Relaxed surfaces of TlCo3S5 (P21/m)

Miller indices refer to the conventional cell with roughly a = 8.1 Å, b = 3.3 Å, c = 11.5 Å, beta = 107.6°. A slab's termination, or an adsorbate's site, needn't be the most stable one. Unless it was free, the lattice is the bulk crystal's, which may come from another functional.

A (100) slab (6 Co, 10 S and 2 Tl atoms), relaxed in r2SCAN+rVV10:
18
Lattice="3.344 0 0 0 11.5101 0 0 0 21.9342" pbc="T T F"
Tl 0.836 6.712 7.329
S 2.508 9.266 7.425
Co 0.836 9.802 8.751
S 0.836 2.444 9.492
S 2.508 5.389 9.721
S 2.508 10.939 9.766
S 0.836 8.16 10.122
Co 2.508 1.541 10.64
Co 0.836 4.324 10.808
Co 2.508 7.186 11.127
Co 0.836 9.969 11.294
S 2.508 3.351 11.812
S 0.836 0.571 12.168
S 0.836 6.121 12.213
S 2.508 9.066 12.442
Co 2.508 1.708 13.184
S 0.836 2.244 14.509
Tl 2.508 4.798 14.605

A (100) slab (6 Co, 10 S and 2 Tl atoms), relaxed in r2SCAN+rVV10:
18
Lattice="3.344 0 0 0 11.5101 0 0 0 21.9342" pbc="T T F"
Tl 0.836 6.452 7.268
S 2.508 8.993 7.464
Co 0.836 9.687 8.711
S 0.836 2.433 9.451
S 2.508 5.417 9.711
S 2.508 10.88 9.77
S 0.836 8.196 10.206
Co 2.508 1.521 10.592
Co 0.836 4.329 10.79
Co 2.508 7.181 11.144
Co 0.836 9.989 11.342
S 2.508 3.314 11.728
S 0.836 0.63 12.165
S 0.836 6.093 12.223
S 2.508 9.077 12.483
Co 2.508 1.823 13.223
S 0.836 2.517 14.47
Tl 2.508 5.058 14.666

A (100) slab with CO added as an adsorbate (1 C, 12 Co, 1 O, 20 S and 4 Tl atoms), relaxed in r2SCAN+rVV10 with the first 22 atoms held:
38
Lattice="6.688 0 0 0 11.5101 0 0 0 21.9342" pbc="T T F"
Tl 0.836 6.452 6.018
Tl 4.18 6.452 6.018
S 2.508 8.993 6.214
S 5.852 8.993 6.214
Co 0.836 9.687 7.461
Co 4.18 9.687 7.461
S 0.836 2.433 8.201
S 4.18 2.433 8.201
S 2.508 5.417 8.461
S 5.852 5.417 8.461
S 2.508 10.88 8.52
S 5.852 10.88 8.52
S 0.836 8.196 8.956
S 4.18 8.196 8.956
Co 2.508 1.521 9.342
Co 5.852 1.521 9.342
Co 0.836 4.329 9.54
Co 4.18 4.329 9.54
Co 2.508 7.181 9.894
Co 5.852 7.181 9.894
Co 0.836 9.989 10.092
Co 4.18 9.989 10.092
S 2.508 3.319 10.529
S 5.852 3.307 10.463
S 0.826 0.625 10.898
S 4.19 0.625 10.898
S 0.833 6.094 10.967
S 4.183 6.094 10.967
S 2.508 9.077 11.234
S 5.852 9.075 11.236
Co 5.852 1.834 11.957
Co 2.508 1.649 12.123
C 2.508 0.377 13.323
S 0.766 2.568 13.261
S 4.25 2.568 13.261
Tl 2.506 5.061 13.386
Tl 5.85 5.171 13.398
O 2.509 11.105 14.148

A (100) slab (12 Co, 20 S and 4 Tl atoms), relaxed in HSE06+D4 with the first 22 atoms held:
36
Lattice="6.688 0 0 0 11.5101 0 0 0 21.9342" pbc="T T F"
Tl 0.836 6.452 6.018
Tl 4.18 6.452 6.018
S 2.508 8.993 6.214
S 5.852 8.993 6.214
Co 0.836 9.687 7.461
Co 4.18 9.687 7.461
S 0.836 2.433 8.201
S 4.18 2.433 8.201
S 2.508 5.417 8.461
S 5.852 5.417 8.461
S 2.508 10.88 8.52
S 5.852 10.88 8.52
S 0.836 8.196 8.956
S 4.18 8.196 8.956
Co 2.508 1.521 9.342
Co 5.852 1.521 9.342
Co 0.836 4.329 9.54
Co 4.18 4.329 9.54
Co 2.508 7.181 9.894
Co 5.852 7.181 9.894
Co 0.836 9.989 10.092
Co 4.18 9.989 10.092
S 2.508 3.302 10.471
S 5.852 3.302 10.471
S 0.836 0.667 10.9
S 4.18 0.667 10.9
S 0.836 6.089 10.945
S 4.18 6.089 10.945
S 2.508 9.059 11.233
S 5.852 9.059 11.233
Co 2.508 1.848 12.013
Co 5.852 1.848 12.013
S 0.836 2.673 13.191
S 4.18 2.673 13.191
Tl 2.508 5.226 13.39
Tl 5.852 5.226 13.39

A (100) slab with CO added as an adsorbate (1 C, 12 Co, 1 O, 20 S and 4 Tl atoms, net moment 2 μB), relaxed in HSE06+D4 with the first 22 atoms held:
38
Lattice="6.688 0 0 0 11.5101 0 0 0 21.9342" pbc="T T F"
Tl 0.836 6.452 6.018
Tl 4.18 6.452 6.018
S 2.508 8.993 6.214
S 5.852 8.993 6.214
Co 0.836 9.687 7.461
Co 4.18 9.687 7.461
S 0.836 2.433 8.201
S 4.18 2.433 8.201
S 2.508 5.417 8.461
S 5.852 5.417 8.461
S 2.508 10.88 8.52
S 5.852 10.88 8.52
S 0.836 8.196 8.956
S 4.18 8.196 8.956
Co 2.508 1.521 9.342
Co 5.852 1.521 9.342
Co 0.836 4.329 9.54
Co 4.18 4.329 9.54
Co 2.508 7.181 9.894
Co 5.852 7.181 9.894
Co 0.836 9.989 10.092
Co 4.18 9.989 10.092
S 2.507 3.314 10.521
S 5.852 3.301 10.484
S 0.828 0.643 10.894
S 4.188 0.646 10.881
S 0.834 6.089 10.94
S 4.182 6.084 10.94
S 2.51 9.056 11.228
S 5.85 9.055 11.231
Co 5.851 1.812 11.997
Co 2.508 1.686 12.102
S 4.232 2.595 13.249
C 2.512 0.41 13.341
S 0.783 2.591 13.251
Tl 2.507 5.108 13.339
Tl 5.85 5.237 13.337
O 2.514 11.148 14.16
